Relaxed structures from a DFT study of Al substituting for Ni at the coincidence interface of NiAl(110) with Ru(0001)

They can include metastable forms and reference structures, such as a clean host or a free molecule. Learned potentials proposed many of the starting structures, and made any amorphous part.

A slab (Al57Ni55Ru60), relaxed in r2SCAN with the first 31 atoms held:
172
Lattice="0 8.0993 0 -11.4542 -4.0497 0 0 0 33.82" pbc="T T F"
Ru -9.828 -2.691 12.832
Ru -7.493 -1.33 12.831
Ru -9.79 0.003 12.825
Ru -7.493 1.337 12.831
Ru -2.93 1.274 12.824
Ru -9.828 2.698 12.832
Ru -0.677 2.729 12.812
Ru -5.188 2.769 12.822
Ru -7.566 4.053 12.847
Ru -5.188 5.337 12.822
Ru -0.677 5.376 12.812
Ru -2.93 6.832 12.824
Ru -5.289 0.003 12.898
Ru -0.582 0.003 12.871
Ru -2.924 4.053 12.949
Al -11.429 -2.158 15.034
Al -8.602 -2.04 15.035
Al -5.777 -1.868 15.041
Al -5.777 1.874 15.041
Al -8.602 2.047 15.035
Al -11.429 2.165 15.034
Al -2.874 2.255 15.046
Al -2.874 5.851 15.046
Ni -7.287 0.003 15.085
Ni -4.118 0.003 15.106
Ni -1.669 0.003 15.1
Ni -9.928 4.053 15.083
Ni -4.55 4.053 15.07
Ni -1.196 4.053 15.053
Ni -7.091 4.053 15.24
Ni -10.062 0.003 15.262
Ru -8.252 -2.7 6.514
Ru -5.961 -1.351 6.515
Ru -10.545 -1.344 6.513
Ru -8.249 0.006 6.512
Ru -3.679 0.005 6.517
Ru -10.545 1.349 6.513
Ru -5.961 1.357 6.516
Ru -1.383 1.355 6.517
Ru -8.253 2.705 6.513
Ru -3.672 2.697 6.516
Ru -10.538 4.054 6.505
Ru -5.964 4.055 6.519
Ru -1.385 4.055 6.51
Ru -3.673 5.409 6.517
Ru -1.383 6.751 6.516
Ru -9.796 -2.694 8.587
Ru -7.506 -1.348 8.593
Ru -9.793 0.002 8.575
Ru -5.219 0.002 8.581
Ru -0.631 0.003 8.587
Ru -7.506 1.353 8.595
Ru -2.923 1.353 8.587
Ru -9.796 2.699 8.587
Ru -5.214 2.705 8.592
Ru -0.632 2.7 8.582
Ru -7.505 4.052 8.575
Ru -2.928 4.052 8.589
Ru -5.214 5.399 8.595
Ru -0.631 5.406 8.582
Ru -2.923 6.752 8.585
Ru -8.268 -2.701 10.734
Ru -10.56 -1.337 10.742
Ru -5.967 -1.349 10.731
Ru -8.264 0.003 10.733
Ru -3.708 0.003 10.701
Ru -10.56 1.343 10.742
Ru -1.39 1.345 10.745
Ru -5.967 1.355 10.73
Ru -8.268 2.706 10.735
Ru -3.672 2.701 10.744
Ru -10.547 4.053 10.7
Ru -5.995 4.053 10.741
Ru -1.402 4.053 10.682
Ru -3.672 5.404 10.743
Ru -1.39 6.76 10.746
Ni -10.042 -2.045 17.094
Ni -7.16 -2.002 17.096
Al -8.599 0.003 17.135
Al -5.715 0.003 17.075
Al -0.039 0.003 17.061
Ni -7.16 2.008 17.096
Ni -4.3 2.038 17.066
Ni -1.449 2.04 17.062
Ni -10.041 2.051 17.094
Al -8.591 4.053 17.12
Al -2.874 4.053 17.075
Ni -4.299 6.068 17.066
Ni -1.449 6.066 17.062
Al -2.877 0.004 17.162
Al -5.723 4.053 17.171
Al -0.025 4.053 17.157
Al -8.601 -2.022 19.129
Al -5.73 -2.019 19.129
Ni -10.035 0.003 19.138
Ni -7.155 0.003 19.117
Ni -4.31 0.003 19.141
Ni -1.438 0.004 19.138
Al -8.601 2.028 19.13
Al -5.73 2.025 19.129
Al -2.873 2.028 19.124
Al -0.018 2.023 19.125
Ni -10.043 4.053 19.11
Ni -7.17 4.053 19.147
Ni -4.291 4.053 19.136
Ni -1.457 4.053 19.134
Al -2.873 6.078 19.124
Al -0.018 6.083 19.124
Al -0.01 4.052 21.147
Ni -10.031 -2.019 21.155
Ni -7.17 -2.025 21.158
Al -8.593 0.003 21.154
Al -5.737 0.003 21.158
Al -2.873 0.003 21.161
Al -0.006 0.003 21.159
Ni -10.032 2.024 21.155
Ni -7.169 2.031 21.159
Ni -4.306 2.028 21.161
Ni -1.442 2.03 21.162
Al -8.61 4.052 21.154
Al -5.738 4.053 21.16
Al -2.875 4.053 21.154
Ni -4.306 6.078 21.162
Ni -1.441 6.075 21.16
Al -8.602 -2.021 23.18
Al -5.738 -2.023 23.182
Ni -10.038 0.003 23.178
Ni -7.155 0.003 23.19
Ni -4.311 0.002 23.198
Ni -1.439 0.003 23.194
Al -8.602 2.027 23.18
Al -5.737 2.028 23.182
Al -2.872 2.026 23.183
Al -0.01 2.026 23.18
Ni -10.027 4.053 23.197
Ni -7.187 4.052 23.192
Ni -4.298 4.053 23.178
Ni -1.44 4.053 23.161
Al -2.872 6.079 23.182
Al -0.01 6.079 23.18
Ni -10.034 -2.035 25.199
Ni -7.169 -2.023 25.195
Al -11.452 0.003 25.193
Al -8.591 0.003 25.177
Al -2.855 0.003 25.207
Al -0.027 0.002 25.208
Ni -10.034 2.041 25.2
Ni -7.169 2.028 25.195
Ni -4.305 2.014 25.199
Ni -1.441 2.03 25.2
Al -5.747 4.052 25.177
Al -2.884 4.053 25.195
Ni -4.304 6.091 25.201
Ni -1.44 6.074 25.198
Al -5.723 0.003 25.254
Al -8.616 4.052 25.254
Ni -9.93 0.002 27.11
Ni -7.214 0.003 27.126
Ni -7.125 4.053 27.127
Ni -4.409 4.053 27.11
Ni -1.439 4.052 27.087
Ni -4.173 0.003 27.174
Ni -10.162 4.053 27.174
Al -8.591 -2.06 27.319
Al -5.747 -1.984 27.319
Al -11.407 -1.891 27.301
Al -11.407 1.897 27.299
Al -5.747 1.99 27.319
Al -8.59 2.065 27.319
Al -2.93 2.16 27.299
Al -2.93 5.945 27.3
Al -1.443 0.003 27.649

A slab (Al57Ni55Ru60), relaxed in r2SCAN with the first 31 atoms held:
172
Lattice="0 8.0993 0 -11.4542 -4.0497 0 0 0 33.82" pbc="T T F"
Ru -9.828 -2.691 12.832
Ru -7.493 -1.33 12.831
Ru -9.79 0.003 12.825
Ru -7.493 1.337 12.831
Ru -2.93 1.274 12.824
Ru -9.828 2.698 12.832
Ru -0.677 2.729 12.812
Ru -5.188 2.769 12.822
Ru -7.566 4.053 12.847
Ru -5.188 5.337 12.822
Ru -0.677 5.376 12.812
Ru -2.93 6.832 12.824
Ru -5.289 0.003 12.898
Ru -0.582 0.003 12.871
Ru -2.924 4.053 12.949
Al -11.429 -2.158 15.034
Al -8.602 -2.04 15.035
Al -5.777 -1.868 15.041
Al -5.777 1.874 15.041
Al -8.602 2.047 15.035
Al -11.429 2.165 15.034
Al -2.874 2.255 15.046
Al -2.874 5.851 15.046
Ni -7.287 0.003 15.085
Ni -4.118 0.003 15.106
Ni -1.669 0.003 15.1
Ni -9.928 4.053 15.083
Ni -4.55 4.053 15.07
Ni -1.196 4.053 15.053
Ni -7.091 4.053 15.24
Ni -10.062 0.003 15.262
Al -0.648 -0.001 4.622
Ru -8.244 -2.698 6.512
Ru -5.955 -1.35 6.51
Ru -10.541 -1.335 6.509
Ru -8.242 0.007 6.507
Ru -3.691 0.006 6.515
Ru -10.541 1.342 6.51
Ru -5.955 1.357 6.51
Ru -1.418 1.418 6.487
Ru -8.245 2.704 6.511
Ru -3.678 2.702 6.519
Ru -10.458 4.056 6.471
Ru -5.974 4.056 6.518
Ru -1.387 4.054 6.516
Ru -3.679 5.403 6.519
Ru -1.42 6.688 6.488
Ru -9.797 -2.685 8.589
Ru -7.503 -1.342 8.588
Ru -9.791 0.004 8.557
Ru -5.22 0.003 8.571
Ru -0.628 0.003 8.57
Ru -7.503 1.351 8.589
Ru -2.927 1.352 8.595
Ru -9.797 2.693 8.588
Ru -5.218 2.708 8.591
Ru -0.627 2.706 8.592
Ru -7.506 4.054 8.576
Ru -2.93 4.053 8.596
Ru -5.218 5.399 8.592
Ru -0.629 5.403 8.592
Ru -2.927 6.754 8.594
Ru -8.268 -2.699 10.733
Ru -10.559 -1.337 10.745
Ru -5.968 -1.348 10.731
Ru -8.266 0.003 10.736
Ru -3.71 0.003 10.703
Ru -10.559 1.343 10.745
Ru -1.387 1.341 10.737
Ru -5.967 1.354 10.73
Ru -8.268 2.705 10.734
Ru -3.674 2.702 10.744
Ru -10.548 4.053 10.692
Ru -5.994 4.053 10.742
Ru -1.405 4.053 10.687
Ru -3.674 5.403 10.744
Ru -1.386 6.765 10.738
Ni -10.043 -2.045 17.094
Ni -7.16 -2.002 17.097
Al -8.601 0.003 17.135
Al -5.713 0.003 17.075
Al -0.04 0.003 17.061
Ni -7.16 2.008 17.097
Ni -4.299 2.038 17.065
Ni -1.449 2.039 17.061
Ni -10.042 2.052 17.094
Al -8.592 4.054 17.12
Al -2.873 4.053 17.073
Ni -4.298 6.069 17.064
Ni -1.449 6.067 17.061
Al -2.878 0.004 17.162
Al -5.722 4.053 17.17
Al -0.026 4.054 17.155
Al -8.604 -2.021 19.127
Al -5.727 -2.018 19.127
Ni -10.042 0.004 19.135
Ni -7.154 0.004 19.113
Ni -4.305 0.004 19.142
Ni -1.439 0.004 19.14
Al -8.603 2.029 19.128
Al -5.727 2.026 19.127
Al -2.871 2.029 19.123
Al -0.021 2.024 19.124
Ni -10.05 4.054 19.109
Ni -7.171 4.054 19.143
Ni -4.284 4.053 19.133
Ni -1.457 4.054 19.13
Al -2.871 6.079 19.123
Al -0.021 6.083 19.124
Ni -10.04 -2.02 21.149
Ni -7.169 -2.024 21.149
Al -8.6 0.004 21.143
Ni -7.169 2.032 21.15
Al -5.731 4.054 21.149
Al -5.733 0.004 21.159
Al -2.864 0.004 21.172
Al -0.017 0.004 21.169
Ni -10.041 2.028 21.151
Ni -4.298 2.026 21.156
Ni -1.442 2.032 21.165
Al -8.615 4.054 21.153
Al -2.872 4.054 21.158
Al -0.014 4.054 21.152
Ni -4.298 6.082 21.157
Ni -1.442 6.075 21.164
Al -8.603 -2.024 23.16
Al -5.737 -2.018 23.163
Ni -10.034 0.004 23.179
Ni -7.179 0.004 23.176
Ni -4.286 0.004 23.21
Al -8.603 2.032 23.16
Al -5.737 2.026 23.163
Al -2.872 2.027 23.183
Al -0.01 2.028 23.18
Ni -10.053 4.054 23.21
Ni -7.164 4.054 23.177
Ni -4.303 4.054 23.18
Ni -1.441 4.054 23.188
Al -2.872 6.081 23.182
Al -0.01 6.081 23.18
Ni -1.439 0.004 23.254
Ni -10.022 -2.038 25.172
Ni -7.17 -2.021 25.175
Al -11.45 0.004 25.207
Al -8.608 0.004 25.189
Al -5.758 0.004 25.181
Ni -10.022 2.046 25.172
Ni -7.17 2.03 25.177
Ni -4.317 2.011 25.172
Ni -1.441 2.051 25.187
Al -8.582 4.054 25.181
Al -5.731 4.054 25.189
Al -2.887 4.054 25.209
Ni -4.316 6.097 25.173
Ni -1.441 6.057 25.186
Al -2.837 0.004 25.314
Al -0.045 0.004 25.315
Ni -9.983 0.004 27.115
Ni -7.183 0.004 27.108
Ni -4.405 0.005 27.104
Ni -9.932 4.053 27.104
Ni -7.157 4.054 27.109
Ni -4.357 4.054 27.115
Ni -1.44 4.054 27.136
Al -11.421 -2.007 27.25
Al -11.422 2.016 27.249
Al -2.916 2.043 27.248
Al -2.916 6.065 27.249
Al -8.585 -2.021 27.319
Al -5.754 -2.02 27.319
Al -8.585 2.029 27.318
Al -5.754 2.029 27.318

A slab (Al57Ni55Ru60), relaxed in r2SCAN with the first 31 atoms held:
172
Lattice="0 8.0993 0 -11.4542 -4.0497 0 0 0 33.82" pbc="T T F"
Ru -9.828 -2.691 12.832
Ru -7.493 -1.33 12.831
Ru -9.79 0.003 12.825
Ru -7.493 1.337 12.831
Ru -2.93 1.274 12.824
Ru -9.828 2.698 12.832
Ru -0.677 2.729 12.812
Ru -5.188 2.769 12.822
Ru -7.566 4.053 12.847
Ru -5.188 5.337 12.822
Ru -0.677 5.376 12.812
Ru -2.93 6.832 12.824
Ru -5.289 0.003 12.898
Ru -0.582 0.003 12.871
Ru -2.924 4.053 12.949
Al -11.429 -2.158 15.034
Al -8.602 -2.04 15.035
Al -5.777 -1.868 15.041
Al -5.777 1.874 15.041
Al -8.602 2.047 15.035
Al -11.429 2.165 15.034
Al -2.874 2.255 15.046
Al -2.874 5.851 15.046
Ni -7.287 0.003 15.085
Ni -4.118 0.003 15.106
Ni -1.669 0.003 15.1
Ni -9.928 4.053 15.083
Ni -4.55 4.053 15.07
Ni -1.196 4.053 15.053
Ni -7.091 4.053 15.24
Ni -10.062 0.003 15.262
Ru -8.251 -2.698 6.512
Ru -10.544 -1.343 6.511
Ru -5.96 -1.35 6.513
Ru -8.248 0.007 6.51
Ru -3.678 0.006 6.515
Ru -10.544 1.35 6.512
Ru -5.961 1.357 6.514
Ru -1.382 1.356 6.515
Ru -8.252 2.707 6.511
Ru -3.671 2.698 6.514
Ru -10.537 4.055 6.504
Ru -5.963 4.056 6.518
Ru -1.384 4.056 6.508
Ru -3.672 5.41 6.514
Ru -1.382 6.752 6.515
Ru -9.795 -2.693 8.586
Ru -7.506 -1.347 8.592
Ru -9.792 0.003 8.574
Ru -5.219 0.003 8.579
Ru -0.631 0.003 8.587
Ru -7.505 1.354 8.593
Ru -2.922 1.354 8.585
Ru -9.795 2.699 8.586
Ru -5.213 2.706 8.591
Ru -0.631 2.701 8.581
Ru -7.505 4.053 8.574
Ru -2.928 4.053 8.588
Ru -5.214 5.401 8.594
Ru -0.631 5.406 8.581
Ru -2.923 6.752 8.584
Ru -8.268 -2.701 10.733
Ru -10.56 -1.337 10.741
Ru -5.967 -1.349 10.731
Ru -8.263 0.003 10.733
Ru -3.708 0.003 10.7
Ru -10.56 1.343 10.741
Ru -1.39 1.346 10.745
Ru -5.967 1.355 10.729
Ru -8.268 2.707 10.734
Ru -3.672 2.702 10.743
Ru -10.547 4.053 10.7
Ru -5.994 4.053 10.741
Ru -1.402 4.053 10.681
Ru -3.672 5.404 10.742
Ru -1.39 6.76 10.745
Ni -10.041 -2.045 17.095
Ni -7.161 -2.001 17.096
Al -8.602 0.003 17.138
Al -5.717 0.003 17.072
Al -0.036 0.003 17.06
Ni -7.162 2.008 17.093
Ni -4.299 2.038 17.065
Ni -1.447 2.039 17.064
Ni -10.04 2.053 17.092
Al -8.592 4.054 17.121
Al -2.872 4.053 17.074
Ni -4.3 6.068 17.064
Ni -1.448 6.068 17.06
Al -2.878 0.004 17.158
Al -5.723 4.054 17.17
Al -0.023 4.054 17.16
Al -8.6 -2.022 19.129
Al -5.73 -2.019 19.128
Ni -7.155 0.003 19.116
Ni -4.311 0.003 19.132
Ni -1.437 0.002 19.128
Al -8.603 2.028 19.128
Al -5.728 2.026 19.121
Al -2.873 2.029 19.122
Al -0.019 2.024 19.123
Ni -10.043 4.056 19.115
Ni -7.169 4.053 19.147
Ni -4.289 4.053 19.136
Ni -1.457 4.053 19.137
Al -2.875 6.077 19.115
Al -0.016 6.082 19.123
Ni -10.037 0.001 19.153
Ni -7.154 2.03 21.14
Ni -1.457 6.08 21.14
Ni -10.035 -2.019 21.153
Ni -7.168 -2.025 21.157
Al -8.596 0.001 21.157
Al -5.735 0.001 21.155
Al -2.877 0.005 21.152
Al -0.009 0.004 21.156
Ni -10.035 2.024 21.158
Ni -4.309 2.028 21.156
Ni -1.444 2.027 21.159
Al -8.608 4.054 21.156
Al -5.73 4.055 21.157
Al -2.876 4.051 21.162
Al -0.015 4.051 21.162
Ni -4.298 6.079 21.157
Al -8.573 2.027 23.138
Al -0.039 6.078 23.14
Al -8.596 -2.021 23.173
Al -5.728 -2.022 23.171
Ni -10.034 0.011 23.218
Ni -7.16 0 23.184
Ni -4.306 0.003 23.193
Ni -1.449 0.005 23.184
Al -5.74 2.027 23.188
Al -2.883 2.026 23.172
Al -0.017 2.027 23.175
Ni -10.032 4.046 23.214
Ni -7.163 4.054 23.187
Ni -4.304 4.052 23.197
Ni -1.451 4.051 23.19
Al -2.871 6.078 23.189
Ni -10.033 -2.021 25.187
Ni -7.094 -2.024 25.203
Al -8.533 -0.089 25.216
Al -5.729 0.023 25.221
Al -2.882 -0.019 25.22
Al -0.077 0.093 25.216
Ni -7.23 2.028 25.207
Ni -4.299 2.027 25.197
Ni -1.518 2.027 25.206
Al -5.729 4.031 25.221
Al -0.078 3.96 25.218
Al -8.535 4.143 25.216
Al -2.883 4.073 25.225
Ni -4.314 6.077 25.198
Ni -1.383 6.077 25.207
Al -10.033 2.026 25.386
Ni -4.305 0.002 27.142
Ni -10.033 0.067 27.099
Ni -10.033 3.985 27.099
Ni -4.309 4.052 27.145
Ni -7.148 -0.002 27.154
Ni -1.466 0.005 27.155
Ni -1.463 4.049 27.157
Ni -7.147 4.054 27.155
Al -8.604 -2.023 27.309
Al -5.732 -2.022 27.34
Al -5.725 2.026 27.321
Al -2.88 2.027 27.34
Al -0.007 2.026 27.31
Al -2.887 6.077 27.321
Al -8.504 2.026 27.551
Al -0.107 6.077 27.552

A slab (Al56Ni56Ru60), relaxed in r2SCAN with the first 31 atoms held:
172
Lattice="0 8.0993 0 -11.4542 -4.0497 0 0 0 33.82" pbc="T T F"
Ru -9.828 -2.691 12.832
Ru -7.493 -1.33 12.831
Ru -9.79 0.003 12.825
Ru -7.493 1.337 12.831
Ru -2.93 1.274 12.824
Ru -9.828 2.698 12.832
Ru -0.677 2.729 12.812
Ru -5.188 2.769 12.822
Ru -7.566 4.053 12.847
Ru -5.188 5.337 12.822
Ru -0.677 5.376 12.812
Ru -2.93 6.832 12.824
Ru -5.289 0.003 12.898
Ru -0.582 0.003 12.871
Ru -2.924 4.053 12.949
Al -11.429 -2.158 15.034
Al -8.602 -2.04 15.035
Al -5.777 -1.868 15.041
Al -5.777 1.874 15.041
Al -8.602 2.047 15.035
Al -11.429 2.165 15.034
Al -2.874 2.255 15.046
Al -2.874 5.851 15.046
Ni -7.287 0.003 15.085
Ni -4.118 0.003 15.106
Ni -1.669 0.003 15.1
Ni -9.928 4.053 15.083
Ni -4.55 4.053 15.07
Ni -1.196 4.053 15.053
Ni -7.091 4.053 15.24
Ni -10.062 0.003 15.262
Ru -8.252 -2.699 6.513
Ru -5.961 -1.35 6.514
Ru -10.545 -1.343 6.512
Ru -8.248 0.007 6.511
Ru -3.679 0.006 6.516
Ru -10.544 1.35 6.513
Ru -5.961 1.357 6.515
Ru -1.382 1.356 6.516
Ru -8.252 2.706 6.512
Ru -3.672 2.698 6.515
Ru -10.537 4.055 6.505
Ru -5.963 4.056 6.519
Ru -1.384 4.056 6.509
Ru -3.672 5.41 6.515
Ru -1.383 6.751 6.516
Ru -9.795 -2.693 8.586
Ru -7.506 -1.347 8.592
Ru -9.793 0.003 8.575
Ru -5.219 0.003 8.579
Ru -0.631 0.003 8.587
Ru -7.506 1.354 8.593
Ru -2.922 1.354 8.586
Ru -9.795 2.699 8.586
Ru -5.214 2.706 8.591
Ru -0.631 2.7 8.581
Ru -7.505 4.053 8.574
Ru -2.928 4.053 8.588
Ru -5.214 5.4 8.594
Ru -0.631 5.406 8.581
Ru -2.923 6.753 8.584
Ru -8.268 -2.7 10.733
Ru -10.56 -1.337 10.742
Ru -5.967 -1.349 10.73
Ru -8.264 0.003 10.733
Ru -3.708 0.003 10.7
Ru -10.56 1.343 10.742
Ru -1.39 1.346 10.745
Ru -5.967 1.355 10.729
Ru -8.268 2.707 10.734
Ru -3.672 2.702 10.743
Ru -10.546 4.053 10.699
Ru -5.995 4.053 10.741
Ru -1.402 4.053 10.681
Ru -3.672 5.404 10.742
Ru -1.39 6.76 10.746
Ni -10.041 -2.046 17.094
Ni -7.16 -2.002 17.096
Al -8.601 0.003 17.136
Al -5.716 0.003 17.073
Al -0.038 0.003 17.058
Ni -7.16 2.008 17.096
Ni -4.301 2.037 17.066
Ni -1.449 2.038 17.063
Ni -10.041 2.052 17.094
Al -8.59 4.053 17.119
Al -2.874 4.052 17.075
Ni -4.3 6.068 17.066
Ni -1.449 6.067 17.063
Al -2.879 0.003 17.159
Al -5.722 4.053 17.171
Al -0.025 4.053 17.157
Al -8.601 -2.022 19.129
Al -5.73 -2.019 19.128
Ni -10.037 0.003 19.141
Ni -7.156 0.003 19.115
Ni -4.311 0.003 19.135
Ni -1.437 0.003 19.126
Al -8.601 2.028 19.129
Al -5.73 2.025 19.129
Al -2.874 2.029 19.123
Al -0.018 2.024 19.124
Ni -10.044 4.053 19.104
Ni -7.169 4.053 19.145
Ni -4.289 4.052 19.139
Ni -1.457 4.053 19.136
Al -2.874 6.077 19.123
Al -0.018 6.081 19.124
Ni -10.035 -2.019 21.153
Ni -7.17 -2.025 21.155
Al -8.597 0.003 21.154
Al -5.739 0.003 21.157
Al -2.873 0.003 21.154
Al -0.008 0.003 21.152
Ni -10.035 2.024 21.154
Ni -7.169 2.031 21.156
Ni -4.303 2.027 21.159
Ni -1.442 2.026 21.157
Al -8.609 4.052 21.152
Al -5.734 4.053 21.159
Al -2.872 4.052 21.164
Al -0.014 4.052 21.158
Ni -4.303 6.078 21.16
Ni -1.442 6.079 21.156
Al -8.602 -2.022 23.173
Al -5.738 -2.022 23.175
Ni -10.033 0.003 23.195
Ni -7.17 0.003 23.192
Ni -4.306 0.003 23.192
Ni -1.44 0.003 23.191
Al -8.602 2.027 23.173
Al -5.738 2.028 23.175
Al -2.873 2.027 23.177
Al -0.01 2.027 23.174
Ni -10.033 4.052 23.191
Ni -7.172 4.052 23.194
Ni -4.304 4.052 23.196
Ni -1.441 4.052 23.197
Al -2.873 6.078 23.177
Al -0.01 6.077 23.174
Ni -10.033 -2.021 25.184
Ni -7.17 -2.023 25.184
Al -8.601 0.003 25.212
Al -5.738 0.003 25.213
Al -2.873 0.003 25.21
Al -0.01 0.003 25.212
Ni -10.033 2.027 25.185
Ni -7.17 2.028 25.184
Ni -4.306 2.028 25.185
Ni -1.442 2.028 25.187
Al -8.602 4.052 25.212
Al -5.738 4.052 25.212
Al -2.874 4.052 25.216
Al -0.01 4.052 25.214
Ni -4.305 6.077 25.186
Ni -1.441 6.077 25.185
Ni -10.032 0.003 27.126
Ni -7.171 0.003 27.124
Ni -4.304 0.003 27.124
Ni -1.443 0.003 27.124
Ni -10.033 4.052 27.124
Ni -7.169 4.052 27.125
Ni -4.308 4.052 27.126
Ni -1.44 4.052 27.127
Al -8.601 -2.022 27.307
Al -5.738 -2.022 27.306
Al -8.601 2.028 27.307
Al -5.738 2.027 27.306
Al -2.874 2.028 27.307
Al -0.01 2.027 27.308
Al -2.874 6.077 27.307
Al -0.01 6.078 27.308
